Relaxed surfaces of LaCsIr4Si2Ge2 (P4/mmm)

Miller indices refer to the conventional cell with roughly a = 4.1 Å, c = 12.5 Å. A slab's termination, or an adsorbate's site, needn't be the most stable one. Unless it was free, the lattice is the bulk crystal's, which may come from another functional.

A (001) slab with Cs beyond the crystal's formula (Cs2Ge2Ir4LaSi2), relaxed in r2SCAN:
11
Lattice="4.1461 0 0 0 4.1461 0 0 0 28.8597" pbc="T T F"
Cs 2.073 2.073 8.464
Ge 0 0 10.517
Ir 2.073 0 11.905
Ir 0 2.073 11.905
Si 2.073 2.073 13.039
La 0 0 14.43
Si 2.073 2.073 15.821
Ir 2.073 0 16.955
Ir 0 2.073 16.955
Ge 0 0 18.343
Cs 2.073 2.073 20.395
